Relaxed crystal structures

AgHg (Pmma), relaxed in r2SCAN:
{"group": "Pmma", "cell": {"a": 4.855, "b": 3.071, "c": 5.258}, "sites": [["Hg", "2f", 0.25, 0.5, 0.822], ["Ag", "2e", 0.25, 0, 0.3341]]}

Ag11Sb (C2/m), relaxed in r2SCAN:
{"group": "C2/m", "cell": {"a": 5.092, "b": 8.744, "c": 19.495, "beta": 87.45}, "sites": [["Sb", "4i", 0.2348, 0, 0.0745], ["Ag", "8j", 0.2363, 0.3321, 0.0685], ["Ag", "4i", 0.8818, 0, 0.1974], ["Ag", "8j", 0.8888, 0.3316, 0.1978], ["Ag", "4i", 0.1967, 0, 0.3183], ["Ag", "8j", 0.197, 0.3332, 0.3179], ["Ag", "4i", 0.8451, 0, 0.439], ["Ag", "8j", 0.8451, 0.3333, 0.4395]]}

Ag11As (C2/m), no spin, relaxed in r2SCAN:
{"group": "C2/m", "cell": {"a": 5.031, "b": 8.729, "c": 19.104, "beta": 88.8}, "sites": [["As", "4i", 0.2117, 0, 0.0734], ["Ag", "8j", 0.2022, 0.3355, 0.062], ["Ag", "4i", 0.8625, 0, 0.19], ["Ag", "8j", 0.867, 0.3319, 0.1901], ["Ag", "4i", 0.1855, 0, 0.314], ["Ag", "8j", 0.1863, 0.3331, 0.3133], ["Ag", "4i", 0.8398, 0, 0.4376], ["Ag", "8j", 0.8402, 0.3333, 0.438]]}

Ag9Au2Sb (C2/m), relaxed in r2SCAN:
{"group": "C2/m", "cell": {"a": 5.088, "b": 8.743, "c": 19.494, "beta": 87.42}, "sites": [["Sb", "4i", 0.2391, 0, 0.069], ["Au", "8j", 0.2386, 0.3319, 0.0715], ["Ag", "4i", 0.8836, 0, 0.1976], ["Ag", "8j", 0.8864, 0.3324, 0.1978], ["Ag", "4i", 0.1966, 0, 0.3176], ["Ag", "8j", 0.1959, 0.3333, 0.3181], ["Ag", "4i", 0.8451, 0, 0.4391], ["Ag", "8j", 0.8444, 0.3334, 0.4394]]}

Ag14As (C2/m), relaxed in r2SCAN:
{"group": "C2/m", "cell": {"a": 5.026, "b": 8.71, "c": 23.927, "beta": 88.73}, "sites": [["As", "4i", 0.2137, 0, 0.0589], ["Ag", "8j", 0.2011, 0.335, 0.0498], ["Ag", "4i", 0.8642, 0, 0.152], ["Ag", "8j", 0.8686, 0.3324, 0.1526], ["Ag", "4i", 0.1906, 0, 0.2519], ["Ag", "8j", 0.1916, 0.3335, 0.251], ["Ag", "4i", 0.8474, 0, 0.3509], ["Ag", "8j", 0.8477, 0.3331, 0.3507], ["Ag", "4i", 0.1723, 0, 0.4505], ["Ag", "8j", 0.1715, 0.3333, 0.45]]}

Ag17Bi (C2/m), relaxed in r2SCAN:
{"group": "C2/m", "cell": {"a": 5.052, "b": 8.678, "c": 29.97, "beta": 88.4}, "sites": [["Bi", "4i", 0.2427, 0, 0.0389], ["Ag", "8j", 0.2383, 0.3323, 0.0652], ["Ag", "4i", 0.8947, 0, 0.1434], ["Ag", "8j", 0.8922, 0.3348, 0.1434], ["Ag", "4i", 0.2101, 0, 0.2227], ["Ag", "8j", 0.2103, 0.3331, 0.2222], ["Ag", "4i", 0.8661, 0, 0.3015], ["Ag", "8j", 0.8667, 0.3331, 0.3017], ["Ag", "4i", 0.1847, 0, 0.3809], ["Ag", "8j", 0.1848, 0.3335, 0.381], ["Ag", "4i", 0.841, 0, 0.4605], ["Ag", "8j", 0.8409, 0.3333, 0.4603]]}

Ag37Bi2 (P-3), relaxed in r2SCAN:
{"group": "P-3", "cell": {"a": 5.034, "c": 32.227}, "sites": [["Bi", "2d", "1/3", "2/3", 0.036], ["Ag", "2c", 0, 0, 0.0612], ["Ag", "2d", "1/3", "2/3", 0.9399], ["Ag", "6g", 0.3347, -0.0024, 0.133], ["Ag", "6g", 0.6671, -0.0002, 0.2062], ["Ag", "2c", 0, 0, 0.2797], ["Ag", "2d", "1/3", "2/3", 0.2795], ["Ag", "2d", "1/3", "2/3", 0.7205], ["Ag", "6g", 0.3335, -0.0002, 0.353], ["Ag", "6g", 0.6667, 0.0002, 0.4265], ["Ag", "1b", 0, 0, 0.5], ["Ag", "2d", "1/3", "2/3", 0.4999]]}

Ag37Pb2 (P-3), relaxed in r2SCAN:
{"group": "P-3", "cell": {"a": 5.035, "c": 32.075}, "sites": [["Pb", "2d", "1/3", "2/3", 0.0371], ["Ag", "2c", 0, 0, 0.0576], ["Ag", "2d", "1/3", "2/3", 0.941], ["Ag", "6g", 0.3324, -0.0025, 0.1313], ["Ag", "6g", 0.6667, -0.0001, 0.2049], ["Ag", "2c", 0, 0, 0.2786], ["Ag", "2d", "1/3", "2/3", 0.2785], ["Ag", "2d", "1/3", "2/3", 0.7214], ["Ag", "6g", 0.3332, -0.0002, 0.3524], ["Ag", "6g", 0.6668, 0.0002, 0.4262], ["Ag", "1b", 0, 0, 0.5], ["Ag", "2d", "1/3", "2/3", 0.4999]]}

Ag37Bi2 (P-3), relaxed in r2SCAN:
{"group": "P-3", "cell": {"a": 10.601, "c": 7.183}, "sites": [["Bi", "2d", "1/3", "2/3", 0.3378], ["Ag", "1a", 0, 0, 0], ["Ag", "6g", 0.3051, 0.0759, -0.002], ["Ag", "6g", 0.6149, 0.1493, 0.0042], ["Ag", "6g", 0.6502, 0.7485, 0.3336], ["Ag", "6g", 0.0178, 0.5894, 0.3347], ["Ag", "6g", 0.9493, 0.8227, 0.3322], ["Ag", "6g", 0.718, 0.5184, 0.322]]}

Ag37Bi2 (C2/m), relaxed in r2SCAN:
{"group": "C2/m", "cell": {"a": 9.168, "b": 4.092, "c": 37.841, "beta": 94.18}, "sites": [["Bi", "4i", 0.078, 0, 0.256], ["Ag", "2a", 0, 0, 0], ["Ag", "4i", 0.7072, 0, 0.0245], ["Ag", "4i", 0.4142, 0, 0.0486], ["Ag", "4i", 0.1214, 0, 0.0732], ["Ag", "4i", 0.8288, 0, 0.0975], ["Ag", "4i", 0.536, 0, 0.1218], ["Ag", "4i", 0.2432, 0, 0.1464], ["Ag", "4i", 0.95, 0, 0.1706], ["Ag", "4i", 0.6552, 0, 0.1951], ["Ag", "4i", 0.3616, 0, 0.2186], ["Ag", "4i", 0.3843, 0, 0.2937], ["Ag", "4i", 0.692, 0, 0.317], ["Ag", "4i", 0.0015, 0, 0.3416], ["Ag", "4i", 0.3094, 0, 0.3659], ["Ag", "4i", 0.6167, 0, 0.3903], ["Ag", "4i", 0.9244, 0, 0.4148], ["Ag", "4i", 0.2316, 0, 0.439], ["Ag", "4i", 0.5389, 0, 0.4635], ["Ag", "4i", 0.8462, 0, 0.4878]]}
